Relaxed structures: ZnSi on amorphous Al2O3

The learned potential PET-MAD made the oxide and the electrode by melting and quenching. DFT then relaxed the atoms toward forces of 0.1 eV/Å.

A periodic stack of oxide and electrode (Al58O87Si42Zn41), relaxed in r2SCAN:
228
Lattice="10.5 0 0 0 10.5 0 0 0 28.8665" pbc="T T T"
O 8.67 2.263 0.157
O 0.592 6.535 0.296
O 6.214 6.519 0.27
O 8.636 8.158 0.303
O 4.165 10.047 0.432
Al 8.262 9.979 0.439
Al 1.377 2.886 0.472
O 8.82 5.645 0.511
Al 4.481 1.185 0.678
O 3.175 2.408 0.669
Al 4.917 5.599 1
O 1.585 9.285 1.037
O 10.447 3.798 1.137
Al 7.234 7.585 1.175
O 0.736 1.355 1.41
O 3.328 6.232 1.421
O 6.764 9.21 1.464
Al 10.255 5.486 1.648
Al 9.048 2.166 1.924
O 8.375 0.47 1.955
O 5.638 1.28 1.989
O 7.664 3.291 2.444
O 5.608 4.822 2.38
Al 6.719 10.453 2.69
O 0.964 6.03 2.844
O 7.161 6.86 2.795
Al 1.811 9.294 2.759
Al 7.492 5.014 2.967
Al 2.64 6.354 3.033
Al 6.238 2.471 3.122
Al 0.843 1.162 3.17
O 9.201 5.415 3.223
O 2.546 0.286 3.336
O 0.21 9.904 3.372
O 9.988 2.287 3.468
O 2.497 7.968 3.742
Al 4.988 4.808 4.043
O 3.177 4.963 3.974
O 5.852 9.298 3.993
O 6.95 1.139 4.094
Al 6.374 7.616 4.144
O 4.904 3.019 4.153
Al 10.449 5.986 4.306
O 6.821 4.655 4.612
O 5.065 6.538 4.652
O 1.399 1.873 4.845
Al 10.374 9.358 4.984
Al 2.459 0.534 5.103
O 0.146 7.571 5.102
Al 10.424 2.84 5.18
O 0.616 4.577 5.21
Al 5.122 9.875 5.544
Al 2.388 4.682 5.576
O 7.318 7.688 5.634
O 4.098 0.816 5.671
Al 7.595 1.198 5.714
Al 2.05 8.003 5.709
O 1.474 9.696 5.715
O 8.991 10.179 5.713
Al 4.678 2.488 5.816
O 8.731 2.627 5.77
Al 7.464 3.845 6.048
O 3.949 8.643 6.05
O 2.729 6.361 6.106
Al 4.394 6.956 6.259
O 6.341 2.5 6.385
O 3.499 3.625 6.436
Al 7.884 9.118 6.534
O 6.583 10.297 6.501
O 7.88 5.121 7.109
Al 7.224 6.692 7.181
O 5.509 6.691 7.527
Si 0.577 2.572 7.821
O 8.295 8.009 7.822
Si 1.019 7.342 8.37
Zn 2.92 3.245 8.608
Si 1.908 0.815 8.667
Zn 2.653 9.023 8.927
Zn 4.316 1.158 9.241
Zn 7.231 4.819 9.158
Si 1.231 5.03 9.16
Si 9.398 7.969 9.209
Zn 6.657 0.171 9.44
Si 7.463 2.554 9.452
Si 9.787 1.815 9.611
Zn 5.106 6.11 9.661
Zn 5.198 3.545 9.792
Zn 9.532 4.479 9.982
Si 9 10.147 9.963
Si 4.693 9.313 10.169
Si 7.977 6.612 10.495
Zn 3.223 4.8 10.668
Zn 2.275 7.126 10.673
Si 1.636 0.708 11.037
Si 6.101 7.799 11.307
Si 0.285 2.476 11.762
Si 7.014 2.485 11.755
Zn 0.839 4.794 11.764
Si 3.759 0.208 11.907
Si 8.212 0.414 12.085
Zn 0.154 9.607 12.2
Zn 4.453 6.446 12.398
Zn 8.968 5.73 12.526
Zn 0.399 7.135 12.518
Si 4.963 2.054 12.748
Si 7.023 9.128 12.909
Si 3.687 3.99 12.989
Si 7.618 4.039 13.415
Si 2.531 7.615 13.357
Si 9.902 1.221 13.587
Si 8.909 7.957 13.623
Si 3.226 9.747 14.012
Si 5.678 5.113 14.261
Si 1.978 3.486 14.629
Zn 10.079 4.535 14.636
Si 5.53 9.611 14.648
Zn 1.575 0.869 14.778
Si 5.837 1.425 14.928
Si 8.23 2.339 14.905
Zn 6.75 7.224 14.917
Zn 1.895 5.923 14.996
Si 9.282 8.49 15.844
Zn 3.778 2.307 16.132
Zn 1.773 8.407 16.16
Si 4.88 4.561 16.419
Si 9.878 6.17 16.477
Zn 7.045 9.408 16.585
Si 3.513 6.453 16.803
Zn 4.478 8.69 16.834
Zn 9.485 3.104 16.886
Zn 10.424 10.309 17.057
Zn 1.228 2.067 17.198
Zn 7.407 1.75 17.26
Zn 2.64 10.45 17.457
Zn 5.177 0.53 17.564
Zn 2.696 4.042 17.744
Zn 7.692 7.276 17.735
Si 1.317 6.289 17.933
Si 6.295 4.622 18.355
Si 8.656 5.01 18.354
Zn 5.287 6.848 18.743
Zn 1.116 8.648 18.793
Zn 9.307 1.458 18.908
Zn 0.396 3.901 18.989
Zn 3.423 2.007 19.116
Si 5.886 2.384 19.096
Zn 6.547 9.244 19.057
Si 9.192 9.382 19.225
Zn 9.533 6.915 19.572
Zn 2.896 6.969 19.865
Si 2.805 10.003 20.02
Si 4.668 8.581 20.506
Zn 7.637 2.346 20.715
Zn 0.323 10.406 20.652
Si 0.043 2.374 20.863
Si 2.312 1.453 21.31
O 2.206 5.807 21.396
O 9.795 7.07 21.517
O 7.942 4.133 21.703
O 4.918 4.175 21.794
O 6.892 6.712 22.032
Al 6.539 5.041 22.136
Al 0.749 6.411 22.236
O 6.5 1.725 22.316
O 7.459 9.094 22.333
Al 3.466 5.051 22.391
Al 8.413 7.611 22.471
Al 9.395 3.708 22.634
Al 5.818 8.156 22.715
Al 6.868 0.12 22.986
Al 5.489 2.943 23.055
O 0.125 4.96 23.113
O 4.095 6.45 23.323
O 5.237 9.843 23.319
O 1.302 7.487 23.531
O 2.734 4.08 23.739
O 6.105 4.497 23.865
O 8.979 7.334 24.145
O 8.968 3.161 24.183
O 4.591 2.018 24.27
O 7.751 0.458 24.373
O 6.29 7.543 24.384
Al 4.283 0.16 24.477
Al 1.113 4.547 24.522
Al 2.772 6.935 24.515
Al 2.833 2.531 24.829
Al 5.53 5.968 24.76
O 2.599 0.639 24.857
Al 8.243 1.919 25.072
Al 0.04 7.373 25.075
O 1.17 2.987 25.293
O 1.339 6.056 25.425
O 3.102 8.542 25.39
Al 7.788 7.401 25.547
O 0.256 9.16 25.582
O 4.061 6.186 25.753
Al 1.887 9.807 25.794
O 5.131 0.229 26.033
O 9.54 1.245 26.113
O 6.928 2.334 26.225
O 6.781 5.988 26.188
O 7.882 9.076 26.25
Al 5.211 1.982 26.263
O 3.694 2.912 26.381
Al 9.393 10.008 26.461
Al 0.093 2.58 26.619
O 9.44 7.037 26.578
Al 4.089 7.658 26.659
Al 6.361 9.756 26.899
O 9.853 4.026 27.131
O 5.477 8.355 27.26
O 1.987 10.031 27.523
Al 6.36 5.371 27.742
O 1.023 1.884 27.919
O 2.967 7.484 28.016
O 7.148 0.296 28.111
Al 7.136 2.159 28.064
Al 3.685 3.409 28.088
O 5.256 2.107 28.16
O 7.222 3.981 28.224
O 9.774 10.138 28.23
O 4.709 4.833 28.294
Al 9.584 6.94 28.311
O 2.169 4.359 28.463
Al 8.985 3.991 28.603
Al 2.887 9.117 28.735
Al 0.822 0.268 28.778
Al 2.223 6.073 28.78

A periodic stack of oxide and electrode (Al58O87Si42Zn41), relaxed in r2SCAN:
228
Lattice="10.5 0 0 0 10.5 0 0 0 28.5088" pbc="T T T"
O 9.988 0.804 0.13
O 7.306 2.435 0.33
O 2.594 1.789 0.428
O 6.957 7.511 0.51
O 2.347 9.825 0.687
Al 8.361 1.107 0.883
Al 2.27 7.898 0.852
Al 0.46 9.94 0.93
O 0.352 3.18 1.137
O 5.244 3.551 1.091
Al 7.012 4.158 1.122
O 4.157 7.949 1.112
Al 1.5 4.707 1.282
O 2.286 6.337 1.733
O 0.631 8.301 1.697
Al 2.542 0.781 1.842
O 10.425 5.397 1.954
O 6.544 5.592 2.227
Al 9.763 3.809 2.339
Al 7.236 7.192 2.271
O 0.928 0.464 2.487
O 8.651 0.764 2.53
Al 4.186 3.281 2.469
O 8.033 3.775 2.505
O 2.677 4.103 2.465
Al 0.064 6.977 2.705
Al 4.452 8.094 2.85
O 3.757 1.552 2.957
O 8.816 7.322 3.075
O 6.186 8.379 3.07
Al 10.064 1.07 3.466
Al 2.623 5.665 3.466
O 10.147 2.838 3.761
Al 6.839 4.561 3.789
O 3.758 9.468 3.773
O 5.091 3.924 3.863
O 4.095 6.662 3.857
O 1.213 6.651 4.021
Al 4.33 0.695 4.416
O 6.097 0.354 4.547
Al 6.416 9.137 4.68
O 9.293 5.286 4.799
O 6.854 6.146 4.773
O 2.523 4.535 4.887
Al 8.566 6.884 4.894
O 7.494 3.267 4.978
O 9.93 0.396 5.096
Al 9.242 3.625 5.102
Al 5.199 6.502 5.326
O 7.912 8.658 5.333
Al 6.7 1.79 5.51
Al 4.064 3.808 5.49
Al 3.499 8.97 5.564
O 4.949 2.183 5.714
O 10.029 7.702 5.7
O 5.173 8.271 5.677
Al 1.077 6.885 5.779
Al 9.466 9.342 5.81
O 3.502 0.191 5.958
Al 1.425 3.904 6.196
O 2.323 7.982 6.207
O 10.352 2.929 6.322
O 4.756 5.176 6.349
O 2.767 2.876 6.614
O 7.827 1.206 6.677
O 0.993 5.47 6.816
Al 9.607 1.33 6.857
Al 3.809 1.555 7.141
O 9.903 10.07 7.36
Zn 4.946 4.995 8.415
Zn 7.197 0.983 8.716
Zn 8.971 4.834 8.842
Zn 0.743 5.8 8.754
Zn 5.164 7.662 8.875
Zn 6.953 3.543 9.047
Si 9.643 9.657 8.983
Zn 7.333 8.826 9.138
Zn 3.027 9.111 9.091
Zn 3.028 6.63 9.194
Si 9.309 2.214 9.348
Zn 4.935 2.259 9.259
Si 5.231 10.174 9.28
Zn 6.941 6.11 9.55
Zn 9.263 7.244 9.504
Si 2.679 4.286 9.688
Zn 2.613 1.757 9.879
Si 1.138 10.376 10.016
Zn 1.09 7.767 10.306
Si 0.261 3.859 10.361
Si 5.616 9.209 11.432
Si 8.505 1.354 11.507
Zn 5.991 4.547 11.53
Zn 8.634 5.195 11.505
Zn 5.18 6.894 11.652
Zn 4.384 2.467 11.788
Si 3.533 5.021 11.78
Si 9.466 7.971 11.988
Si 7.838 9.673 12.047
Si 2.674 7.233 12.056
Si 0.717 9.801 12.296
Si 0.431 3.6 12.729
Si 7.156 2.833 12.762
Zn 2.556 1.286 13.042
Si 10.285 1.324 13.087
Si 4.638 10.099 13.401
Zn 1.444 5.803 13.576
Si 2.531 9.021 13.604
Zn 2.981 3.699 13.783
Si 8.556 6.437 13.83
Si 6.101 6.61 13.908
Si 8.882 4.074 13.96
Si 6.202 1.205 14.214
Si 7.799 9.982 14.398
Si 5.873 8.729 14.938
Si 4.294 5.603 15.243
Si 10.474 6.877 15.226
Si 1.717 1.918 15.282
Zn 9.522 1.018 15.388
Si 1.506 8.62 15.692
Zn 8.402 8.285 16.144
Si 5.674 2.018 16.324
Zn 3.619 3.511 16.313
Zn 0.712 3.832 16.302
Zn 8.465 3.278 16.352
Zn 6.136 4.389 16.365
Si 3.236 7.243 16.575
Si 3.442 0.986 16.668
Zn 0.92 0.104 16.922
Zn 6.194 6.916 16.877
Zn 4.7 9.241 17.032
Si 10.336 5.843 17.309
Zn 2.395 5.281 17.712
Si 8.927 0.772 17.808
Zn 8.027 5.252 17.782
Si 6.564 0.99 18.228
Si 8.911 8.988 18.423
Si 2.392 0.951 18.829
Zn 0.363 2.273 18.799
Zn 3.274 3.239 18.828
Zn 3.983 7.428 19.012
Zn 8.392 2.787 19.114
Si 0.055 7.463 19.085
Si 6.516 6.388 19.392
Si 5.213 9.815 19.442
Zn 5.762 2.899 19.614
Zn 2.036 9.019 19.628
Si 7.151 8.594 19.903
Zn 4.496 5.099 20.029
Si 10.419 4.147 20.313
Zn 1.992 5.864 20.305
Zn 7.947 4.769 20.415
Si 9.965 6.311 21.055
Al 3.629 0.426 21.235
O 4.969 1.876 21.462
O 7.797 8.624 21.511
O 2.326 9.708 21.576
O 7.727 0.858 21.678
O 10.456 3.313 21.86
O 10.174 0.722 21.951
Al 9.029 2.134 21.956
O 4.811 4.504 22.028
O 2.589 1.83 22.128
Al 8.813 9.968 22.189
Al 6.112 0.892 22.358
Al 3.97 3.004 22.427
Al 7.816 6.961 22.38
O 4.906 10.084 22.432
Al 0.951 10.133 22.506
O 5.832 7.183 22.66
Al 1.395 2.94 22.768
O 10.238 8.867 22.783
O 2.489 4.276 23.028
O 7.434 5.192 23.069
Al 5.701 5.491 23.079
Al 4.921 8.568 23.263
O 8.671 2.539 23.725
O 8.418 10.11 23.933
O 6.36 1.506 23.961
O 8.241 7.465 24.051
Al 8.39 4.231 24.18
O 4.199 2.872 24.254
O 3.459 8.49 24.328
O 1.297 10.448 24.281
Al 9.495 8.677 24.426
O 0.918 2.676 24.459
Al 3.461 4.452 24.477
O 4.976 5.373 24.725
Al 7.97 1.11 24.796
O 5.831 8.925 24.758
O 9.802 4.935 24.981
Al 1.957 9.005 25.07
Al 5.306 1.931 25.342
Al 7.179 8.017 25.345
O 0.488 8.071 25.343
Al 0.656 1.202 25.376
Al 0.731 4.103 25.474
O 7.526 4.254 25.745
O 2.303 4.962 25.712
Al 4.379 9.36 25.757
O 4.246 0.639 25.936
O 9.515 0.822 25.893
O 8.501 8.812 26.207
O 6.815 1.063 26.259
Al 5.903 5.022 26.271
O 6.784 6.685 26.453
O 2.743 9.402 26.596
O 5.271 3.315 26.706
O 1.633 1.454 26.792
Al 9.004 4.612 26.778
O 10.425 3.531 26.974
Al 0.309 7.586 27.047
O 5.373 8.923 27.239
Al 2.835 5.587 27.336
O 9.563 6.36 27.289
Al 9.185 10.175 27.268
Al 3.075 0.552 27.514
O 4.571 6.004 27.474
Al 6.228 10.464 27.523
O 1.878 7.059 27.738
Al 7.924 6.702 27.812
O 10.446 9.061 27.887
Al 1.118 2.614 28.144
Al 5.591 2.473 28.246
O 2.119 4.289 28.208
O 7.768 4.959 28.217
Al 5.256 7.497 28.277
O 4.931 0.852 28.354
O 7.73 10.257 28.388

A periodic stack of oxide and electrode (Al58O87Si42Zn41), relaxed in r2SCAN:
228
Lattice="10.5 0 0 0 10.5 0 0 0 29.3455" pbc="T T T"
O 8.705 8.487 0.173
O 0.754 0.596 0.287
O 6.243 0.301 0.376
O 8.449 1.918 0.437
O 6.026 7.565 0.357
Al 6.906 9.073 0.434
Al 6.787 6.075 0.74
Al 9.681 7.229 0.926
Al 9.927 1.348 1.136
Al 2.216 1.433 1.334
Al 3.733 6.077 1.379
O 5.373 5.229 1.542
Al 2.156 8.738 1.584
O 8.286 6.405 1.739
Al 7.252 0.949 1.808
O 0.684 7.648 1.853
O 3.127 2.729 2.016
O 6.343 2.376 2.229
O 7.078 9.592 2.205
O 0.643 2.028 2.274
O 2.441 5.303 2.344
O 3.497 7.711 2.25
O 2.434 10.362 2.278
O 8.98 0.764 2.543
Al 5.79 3.895 2.782
Al 1.206 6.336 3.067
Al 2.76 3.705 3.355
O 10.162 5.513 3.429
Al 8.409 5.977 3.439
Al 10.2 1.368 3.644
O 7.206 4.633 3.717
O 4.415 4.269 3.884
Al 7.05 9.054 3.86
Al 2.46 0.345 3.98
O 8.216 7.627 4.141
Al 3.775 7.913 4.058
O 1.843 7.444 4.301
O 5.61 8.046 4.259
O 0.722 0.116 4.453
O 2.846 1.971 4.528
O 1.651 4.478 4.64
O 9.789 2.686 4.655
O 3.488 9.607 4.707
Al 10.332 4.353 4.842
O 7.249 10.473 4.876
O 3.954 6.672 5.441
O 5.626 2.482 5.474
Al 7.316 4.289 5.525
Al 4.474 4.987 5.473
O 8.819 5.454 5.528
Al 8.683 7.295 5.821
Al 6.855 1.307 5.932
Al 3.965 2.22 5.873
Al 5.646 7.312 5.926
O 6.067 5.455 6.046
Al 1.381 7.573 5.986
O 10.177 8.218 6.028
Al 0.344 9.918 6.061
O 7.917 2.78 6.282
O 3.501 3.882 6.483
Al 1.844 4.427 6.463
Al 3.571 9.719 6.524
Al 9.627 2.417 6.641
O 0.268 3.754 6.606
O 7.249 7.897 6.621
O 1.882 9.144 6.668
O 10.133 0.754 6.825
O 1.429 6.105 6.902
O 3.777 0.877 6.959
O 4.909 8.662 6.954
O 6.635 0.464 7.504
Al 6.467 9.193 7.686
Si 0.855 5.899 8.619
Zn 4.898 1.091 8.801
Zn 10.432 0.842 8.956
Zn 7.95 0.435 9.22
Si 9.251 5.149 9.215
Si 9.093 2.823 9.264
Zn 5.009 5.663 9.297
Si 7.241 6.337 9.518
Zn 2.732 4.841 9.674
Zn 9.583 9.072 9.75
Si 4.793 3.283 9.796
Zn 3.329 7.534 9.901
Si 7.191 8.608 9.894
Si 0.979 7.735 9.976
Si 3.851 9.896 10.172
Si 1.838 0.66 10.304
Si 2.798 2.694 11.032
Si 7.779 1.987 11.1
Si 10.427 5.976 11.166
Zn 10.446 2.665 11.32
Zn 5.299 7.778 11.321
Si 6.181 3.606 11.743
Zn 6.895 10.198 11.689
Si 6.989 5.805 11.815
Si 1.47 4.436 12.158
Si 0.769 0.135 12.375
Zn 2.843 6.575 12.424
Si 4.623 10.319 12.429
Si 8.995 0.632 12.695
Si 8.92 6.584 12.895
Si 3.595 1.823 13.054
Zn 1.459 8.579 13.467
Zn 5.498 6.664 13.564
Si 8.196 8.821 13.7
Si 5.178 3.228 13.811
Zn 0.707 6.281 14.229
Si 1.651 1.3 14.298
Zn 5.849 9.204 14.407
Si 8.768 2.135 14.473
Zn 1.334 3.77 14.509
Zn 9.053 4.633 14.491
Zn 3.38 7.423 14.818
Zn 3.392 9.949 14.773
Si 10.092 9.06 15.1
Zn 4.474 5.093 15.164
Si 6.546 2.032 15.256
Si 7.02 5.764 15.364
Si 10.24 0.846 15.819
Zn 2.404 5.731 16.407
Zn 0.142 4.807 16.539
Zn 5.394 0.473 16.633
Si 6.487 3.869 16.698
Zn 2.091 0.576 16.789
Zn 0.071 7.271 16.944
Si 8.654 9.039 16.947
Si 7.008 7.383 17.048
Si 4.96 8.636 16.962
Zn 1.921 3.311 17.218
Zn 2.491 8.225 17.173
Zn 9.889 2.575 17.468
Zn 8.485 5.076 17.535
Si 4.334 4.367 17.611
Si 3.867 2.003 17.804
Zn 7.722 0.471 18.14
Zn 7.618 2.943 18.78
Si 1.064 10.21 18.863
Si 9.722 8.789 19.08
Zn 5.497 10.157 19.145
Zn 0.419 4.102 19.438
Si 7.108 6.721 19.353
Zn 4.255 7.923 19.373
Si 1.67 8.019 19.634
Zn 9.679 1.516 19.728
Si 4.964 5.492 19.684
Zn 1.676 1.841 19.867
Si 4.194 1.685 20.127
Si 8.475 4.844 20.143
Si 7.546 8.95 20.132
Zn 2.947 3.884 20.278
Zn 3.075 10.033 20.426
Zn 5.89 3.427 20.52
Zn 10.477 6.39 20.458
Zn 2.812 6.231 20.75
O 9.048 1.123 21.503
Al 8.462 9.987 22.165
O 9.825 6.443 22.408
O 10.191 9.411 22.423
Al 8.062 2.17 22.496
O 6.654 3.209 22.452
O 2.589 9.747 22.486
Al 8.465 5.244 22.74
O 3.128 6.575 22.71
O 6.883 6.012 22.797
O 1.289 1.725 22.903
O 5.252 8.744 22.909
O 4.723 1.258 23.037
Al 1.02 10.384 22.981
O 7.352 0.586 23.147
O 9.22 3.434 23.082
Al 3.457 8.302 23.059
Al 3.053 1.813 23.232
O 3.661 3.552 23.288
Al 6.588 7.591 23.344
Al 9.761 7.929 23.318
O 8.09 8.538 23.444
Al 5.346 2.907 23.513
Al 5.758 10.4 23.489
Al 0.339 3.094 23.698
Al 2.949 5.151 23.799
O 1.155 4.707 23.992
O 8.756 5.64 24.625
O 0.325 7.529 24.724
O 0.845 10.117 24.699
O 3.15 8.225 24.799
Al 0.013 5.796 24.939
O 2.989 1.348 24.963
O 6.137 7.319 25.104
O 5.69 2.529 25.199
O 5.463 10.243 25.197
O 0.342 2.461 25.333
O 3.788 5.539 25.267
Al 4.361 7.127 25.582
Al 7.407 6.169 25.712
Al 1.523 8.596 25.675
Al 1.455 0.903 25.766
Al 4.529 1.244 25.86
O 6.552 4.914 26.473
O 0.154 5.193 26.603
Al 5.595 3.545 26.68
Al 5.666 9.44 26.784
O 2.136 9.945 26.762
O 3.99 2.843 26.939
Al 0.318 3.297 26.948
O 8.456 6.848 27.042
O 1.877 7.257 27.02
O 4.547 8.052 27.12
O 4.857 0.386 27.397
O 1.27 1.717 27.386
O 10.247 9.303 27.428
O 9.22 3.535 27.703
Al 8.736 8.526 27.716
O 7.144 9.245 27.662
Al 9.123 5.382 27.891
Al 2.68 2.622 28.03
Al 1.415 5.818 28.032
O 1.66 4.041 28.117
Al 3.12 7.864 28.134
O 6.22 2.696 28.193
Al 1.12 10.089 28.209
Al 5.161 1.327 28.829
Al 7.826 3.172 28.753
O 10.355 6.155 28.991
O 7.708 4.943 29.056
O 2.996 6.35 29.11
O 3.385 1.546 29.229
O 2.287 9 29.203

A periodic stack of oxide and electrode (Al58O87Si42Zn41), relaxed in r2SCAN:
228
Lattice="10.5 0 0 0 10.5 0 0 0 28.2558" pbc="T T T"
O 7.941 0.37 0.109
Al 7.539 6.855 0.404
Al 4.871 5.03 0.466
O 5.023 3.112 0.64
O 3.134 5.378 0.933
O 4.362 0.571 1.13
O 3.591 8.512 1.097
Al 0.602 2.099 1.241
Al 6.674 3.157 1.245
Al 1.876 7.597 1.154
O 0.463 6.264 1.278
O 6.832 8.313 1.342
Al 2.696 10.152 1.293
O 1.505 3.569 1.579
Al 8.366 0.753 1.754
O 6.284 4.768 1.883
Al 5.166 8.329 1.902
O 1.232 9.166 1.878
O 1.933 1.138 1.972
O 6.846 1.643 2.238
O 9.648 1.934 2.248
O 8.15 6.558 2.234
Al 1.973 5.17 2.384
O 8.992 9.765 2.375
Al 5.285 0.823 2.643
Al 9.889 6.222 2.721
Al 8.025 8.359 2.739
O 2.351 6.92 2.788
Al 2.574 2.524 2.991
O 5.464 9.639 3.047
O 5.104 6.968 3.098
O 3.167 4.184 3.334
Al 6.568 5.818 3.354
Al 0.156 9.393 3.387
O 4.154 1.793 3.578
O 0.499 5.171 3.612
O 9.749 7.779 3.609
Al 9.971 1.998 4.035
Al 3.514 7.226 4.039
O 1.229 2.386 4.181
O 7.36 8.311 4.398
O 10.01 0.282 4.463
O 8.392 2.659 4.611
O 5.73 4.875 4.631
O 8.023 5.757 4.678
O 1.383 8.978 4.733
Al 4.003 4.561 4.85
O 4.045 8.669 4.942
Al 5.832 9.186 4.892
O 5.892 0.492 5.052
O 2.895 5.962 5.166
Al 8.839 7.385 5.227
Al 1.113 5.402 5.286
Al 4.575 1.788 5.384
Al 7.263 1.551 5.507
Al 7.347 4.198 5.513
Al 2.752 9.624 5.694
O 3.501 3.204 5.846
O 3.039 0.84 5.883
Al 1.82 2.359 5.897
O 6.107 2.783 5.876
O 0.03 6.62 5.915
O 9.54 8.84 6.173
Al 9.725 0.137 6.283
O 0.959 3.984 6.282
Al 0.678 8.2 6.295
O 0.228 1.668 6.571
O 8.157 0.728 6.671
O 8.486 4.003 6.908
O 2.043 8.902 7.132
Al 10.086 3.308 7.251
Si 6.216 8.583 7.474
Zn 5.466 6.214 7.659
Zn 4.729 3.873 8.107
Zn 7.236 4.58 8.477
Si 3.126 5.929 8.507
Zn 7.873 0.561 8.682
Zn 7.572 7.161 8.939
Zn 2.605 9.437 8.973
Si 5.402 10.279 8.983
Zn 3.671 1.554 9.087
Si 10.152 10.171 9.059
Zn 6.129 2.277 9.376
Si 9.85 7.8 9.41
Zn 4.6 7.74 9.476
Si 0.431 3.24 9.576
Si 2.764 3.922 9.695
Si 1.408 1.05 9.859
Zn 8.499 2.957 10.107
Zn 1.439 6.794 10.083
Zn 7.677 5.473 10.926
Zn 3.754 6.017 11.238
Si 9.514 9.399 11.185
Si 5.717 9.559 11.207
Zn 10.426 4.907 11.338
Zn 2.798 8.565 11.423
Si 6.017 7.175 11.548
Zn 3.957 3.384 11.672
Si 6.467 3.503 11.654
Zn 9.43 7.066 11.894
Si 2.105 0.644 12.092
Si 7.665 10.328 12.153
Zn 0.12 2.424 12.319
Si 8.197 2.029 12.521
Zn 1.487 6.865 12.799
Si 0.648 9.359 12.851
Si 4.138 10.157 12.854
Zn 8.849 5.002 13.44
Zn 2.501 2.564 13.626
Si 0.829 4.468 13.66
Zn 3.272 5.347 13.684
Zn 5.076 3.628 13.859
Si 6.11 7.465 13.97
Zn 3.658 8.016 14.05
Si 7.637 9.329 14.241
Zn 5.076 1.207 14.465
Si 7.331 2.964 14.479
Zn 9.244 7.328 14.459
Si 9.901 10.002 14.807
Zn 10.467 2.208 15.069
Zn 7.006 5.519 15.058
Zn 1.083 8.213 15.307
Si 4.481 5.044 15.847
Si 2.678 1.751 15.915
Zn 0.655 4.665 16.008
Si 6.642 10.331 16.095
Si 4.317 0.168 16.638
Zn 8.136 2.125 16.591
Si 3.044 8.699 16.555
Zn 0.742 0.383 16.738
Si 10.193 6.697 16.878
Si 2.793 3.887 16.971
Zn 6.429 4.285 17.126
Si 4.563 7.007 17.116
Si 6.489 8.239 17.221
Si 7.943 6.443 17.376
Zn 10.381 2.939 17.576
Zn 9.57 9.481 18.118
Si 7.598 0.337 18.324
Si 5.102 0.94 18.725
Zn 2.587 1.89 18.684
Zn 0.441 5.078 18.724
Si 2.434 8.299 18.816
Si 0.238 7.62 18.977
Si 8.615 2.312 19.095
Zn 0.321 1.012 19.28
Si 6.882 3.806 19.415
Si 2.699 4.46 19.351
Si 3.944 6.537 19.384
Zn 5.944 9.311 19.433
Zn 4.678 3.132 19.658
Si 7.6 5.928 19.72
Zn 3.442 10.129 19.779
Si 5.881 7.328 20.557
O 8.863 5.834 20.873
O 0.138 0.513 21.239
Al 10.06 7.231 21.401
O 2.972 10.483 21.708
O 1.185 8.118 21.799
Al 1.286 9.865 21.835
O 7.782 1.406 22.149
Al 9.522 1.595 22.068
O 10.108 3.325 22.143
O 4.828 2.673 22.205
Al 8.961 4.693 22.226
O 6.02 7.402 22.266
Al 3.459 1.505 22.408
O 8.955 8.122 22.401
O 0.356 5.877 22.474
Al 6.571 2.553 22.558
O 7.311 4.118 22.644
O 2.404 2.856 22.712
Al 1.191 4.172 22.727
O 2.719 5.329 22.83
Al 1.954 6.967 22.968
Al 3.888 4.023 23.137
Al 7.433 8.223 23.159
O 3.523 7.94 23.276
O 1.464 10.07 23.612
O 5.221 5.215 23.671
O 9.542 0.951 23.789
O 8.769 5.596 23.754
Al 4.985 7.008 23.784
O 6.96 9.701 23.839
O 3.999 0.669 23.931
Al 3.176 9.595 23.852
Al 7.069 5.284 24.071
Al 7.772 0.668 24.154
O 6.488 1.956 24.287
O 0.73 4.382 24.447
Al 10.327 5.957 24.492
O 6.774 7.141 24.547
O 1.097 7.263 24.626
Al 0.403 0.423 24.692
O 4.163 3.367 24.832
Al 4.893 1.775 24.984
O 1.103 1.825 25.561
Al 4.863 4.853 25.649
O 4.644 6.67 25.601
O 3.081 9.102 25.579
O 6.775 4.738 25.792
Al 0.415 3.46 25.863
O 8.055 0.479 25.987
Al 1.461 8.357 26.031
O 9.669 5.807 26.112
O 0.548 9.913 26.138
O 9.217 3.102 26.17
Al 6.129 7.364 26.392
O 4.686 1.065 26.598
Al 8.291 4.512 26.831
O 5.656 9.114 26.827
Al 4.07 9.854 26.809
Al 1.351 0.896 27.072
O 4.042 4.515 27.148
Al 7.401 9.705 27.106
Al 8.649 1.705 27.231
O 7.776 7.952 27.163
O 0.971 4.473 27.271
O 1.272 7.446 27.563
Al 0.007 6.003 27.7
O 2.51 2.32 27.786
O 2.581 10.29 27.761
O 10.42 1.479 27.998
Al 2.493 4.11 28.037
O 5.932 6.326 28.002
Al 4.16 1.814 28.123
O 7.73 3.063 28.096
O 8.727 5.571 28.244
